Relaxed structures: P63/mmc Hf2S(0001) on Fm-3m CaS(100)

5 cells of Hf2S(0001) on 3 of CaS(100), with [1-100] along [001]; the film is strained by +1.3% and −2.5% in the plane and +0.2% along its normal. The learned potential PET-MAD placed the film on the substrate, for up to three pairs of terminations. DFT then relaxed up to 6 Å on each side of the interface, with the rest of the substrate held and the rest of the film rigid, and the same atoms of each slab alone.

The interface (21 Ca, 20 Hf and 31 S atoms), relaxed in r2SCAN+rVV10:
72
Lattice="4.0193 4.0193 0 -8.0386 4.0193 0 0 0 43.2" pbc="T T F"
S -2.006 2.008 6.719
S -6.026 6.027 6.719
S -2.007 6.027 6.719
Ca -4.016 4.017 6.8
Ca 0.003 4.017 6.8
Ca -4.016 8.036 6.8
S 0 -0.001 9.594
Ca -2.007 2.009 9.559
S -4.019 4.019 9.594
S 0.001 4.019 9.594
Ca -6.027 6.028 9.559
Ca -2.007 6.028 9.559
Ca 0 0 12.416
S -2.01 2.01 12.416
S 2.01 2.01 12.416
Ca -4.019 4.019 12.416
Ca 0 4.019 12.416
S -2.01 6.029 12.416
S 0 0 15.258
Ca -2.01 2.01 15.258
Ca 2.01 2.01 15.258
S -4.019 4.019 15.258
S 0 4.019 15.258
Ca -2.01 6.029 15.258
Ca 0 0 18.101
S -2.01 2.01 18.101
S 2.01 2.01 18.101
Ca -4.019 4.019 18.101
Ca 0 4.019 18.101
S -2.01 6.029 18.101
Ca 2.001 2.009 20.881
S -4.035 4.041 20.924
S 0.007 4.004 20.924
S -4.021 8.035 20.929
Ca -2.016 2.01 20.961
Ca -2.007 6.032 20.963
Ca -3.976 4.04 23.673
Ca -0.02 4.044 23.668
Ca -4.032 8.023 23.685
S -1.994 1.999 23.888
S -1.973 6.078 23.922
S 1.928 1.973 24.32
Hf -5.89 3.948 26.445
Hf -3.439 1.795 26.469
Hf -0.257 2.246 26.454
Hf -2.451 4.788 26.531
Hf 2.973 3.125 26.574
Hf 0.383 0.54 28.847
Hf 1.124 3.793 28.783
Hf -4.435 5.327 28.821
Hf -2.025 2.947 28.863
Hf -1.236 6.187 28.863
S -1.494 1.081 30.595
S 1.729 1.911 30.581
S -3.897 3.504 30.614
S -0.678 4.309 30.609
S -3.102 6.716 30.604
Hf 0.366 0.539 32.366
Hf -2.046 2.951 32.366
Hf 1.17 3.755 32.366
Hf -4.457 5.362 32.366
Hf -1.242 6.166 32.366
Hf -0.198 2.389 34.779
Hf 3.018 3.192 34.779
Hf -5.825 3.996 34.779
Hf -2.609 4.8 34.779
Hf 0.606 5.604 34.779
S -1.563 1.026 36.325
S 1.652 1.83 36.325
S -3.975 3.437 36.325
S -0.76 4.241 36.325
S -3.171 6.653 36.325

The strained slab of P63/mmc Hf2S(0001) alone (20 Hf and 10 S atoms), relaxed in r2SCAN+rVV10:
30
Lattice="4.0193 4.0193 0 -8.0386 4.0193 0 0 0 23.04" pbc="T T F"
Hf -3.039 1.921 6.604
Hf 0.176 2.725 6.604
Hf 3.392 3.529 6.604
Hf -5.451 4.333 6.604
Hf -2.235 5.137 6.604
Hf 0.741 0.878 8.929
Hf -4.886 2.486 8.929
Hf -1.67 3.29 8.929
Hf 1.545 4.094 8.929
Hf -4.082 5.701 8.929
S -1.119 1.431 10.707
S 2.097 2.235 10.707
S -3.53 3.842 10.707
S -0.315 4.646 10.707
S -2.726 7.058 10.707
Hf 0.738 0.879 12.475
Hf -4.889 2.486 12.475
Hf -1.674 3.29 12.475
Hf 1.542 4.094 12.475
Hf -4.085 5.702 12.475
Hf -3.042 1.924 14.888
Hf 0.174 2.728 14.888
Hf 3.389 3.532 14.888
Hf -5.453 4.336 14.888
Hf -2.238 5.14 14.888
S -1.192 1.365 16.434
S 2.024 2.169 16.434
S -3.603 3.777 16.434
S -0.388 4.581 16.434
S -2.799 6.992 16.434

The interface (21 Ca, 20 Hf and 31 S atoms), relaxed in r2SCAN+rVV10:
72
Lattice="4.0193 4.0193 0 -8.0386 4.0193 0 0 0 43.2" pbc="T T F"
S -2.006 2.008 6.651
Ca -4.016 4.017 6.732
Ca 0.003 4.017 6.732
S -6.026 6.027 6.651
S -2.007 6.027 6.651
Ca -4.016 8.036 6.732
S 0 -0.001 9.525
Ca -2.007 2.009 9.491
S -4.019 4.019 9.525
S 0.001 4.019 9.525
Ca -6.027 6.028 9.491
Ca -2.007 6.028 9.491
Ca 0 0 12.348
S -2.01 2.01 12.348
S 2.01 2.01 12.348
Ca -4.019 4.019 12.348
Ca 0 4.019 12.348
S -2.01 6.029 12.348
S 0 0 15.19
Ca -2.01 2.01 15.19
Ca 2.01 2.01 15.19
S -4.019 4.019 15.19
S 0 4.019 15.19
Ca -2.01 6.029 15.19
Ca 0 0 18.032
S -2.01 2.01 18.032
S 2.01 2.01 18.032
Ca -4.019 4.019 18.032
Ca 0 4.019 18.032
S -2.01 6.029 18.032
S 0.002 0.002 20.878
Ca -2.007 2.014 20.87
Ca 2.012 2.013 20.869
S -4.016 4.024 20.876
S 0.003 4.023 20.877
Ca -2.005 6.032 20.87
S -2.005 2.017 23.658
S 2.008 2.009 23.657
Ca -8.036 4.019 23.736
Ca -4.013 4.024 23.74
Ca 0 4.026 23.742
S -1.997 6.041 23.658
S -0.404 2.362 26.665
S 2.81 3.171 26.669
S -6.043 3.968 26.662
S -2.829 4.766 26.662
S 0.386 5.571 26.66
Hf -1.776 0.995 28.225
Hf 1.446 1.795 28.229
Hf -4.194 3.394 28.219
Hf -0.976 4.2 28.222
Hf -3.382 6.613 28.225
Hf 0.063 0.407 30.68
Hf -2.35 2.82 30.679
Hf 0.867 3.623 30.68
Hf -4.759 5.23 30.679
Hf -1.544 6.035 30.679
S -0.492 2.266 32.448
S 2.723 3.07 32.448
S -6.119 3.874 32.448
S -2.904 4.678 32.448
S 0.312 5.482 32.448
Hf 0.063 0.408 34.216
Hf -2.349 2.82 34.216
Hf 0.866 3.624 34.216
Hf -4.761 5.232 34.216
Hf -1.545 6.035 34.216
Hf -1.788 0.965 36.529
Hf 1.428 1.768 36.529
Hf -4.199 3.376 36.529
Hf -0.984 4.18 36.529
Hf -3.396 6.592 36.529

The strained slab of P63/mmc Hf2S(0001) alone (20 Hf and 10 S atoms), relaxed in r2SCAN+rVV10:
30
Lattice="4.0193 4.0193 0 -8.0386 4.0193 0 0 0 23.04" pbc="T T F"
S -0.389 2.383 6.574
S 2.827 3.187 6.574
S -6.016 3.99 6.574
S -2.8 4.795 6.574
S 0.415 5.598 6.574
Hf -1.761 1.008 8.112
Hf 1.455 1.812 8.112
Hf -4.172 3.419 8.112
Hf -0.957 4.223 8.113
Hf -3.369 6.635 8.113
Hf 0.072 0.423 10.597
Hf -2.34 2.834 10.597
Hf 0.876 3.638 10.597
Hf -4.751 5.246 10.597
Hf -1.536 6.05 10.597
S -0.483 2.282 12.355
S 2.732 3.086 12.355
S -6.11 3.89 12.355
S -2.895 4.694 12.355
S 0.321 5.498 12.355
Hf 0.072 0.424 14.124
Hf -2.34 2.836 14.124
Hf 0.875 3.64 14.124
Hf -4.752 5.248 14.124
Hf -1.536 6.051 14.124
Hf -1.779 0.981 16.436
Hf 1.437 1.784 16.436
Hf -4.19 3.392 16.436
Hf -0.975 4.196 16.436
Hf -3.387 6.608 16.436
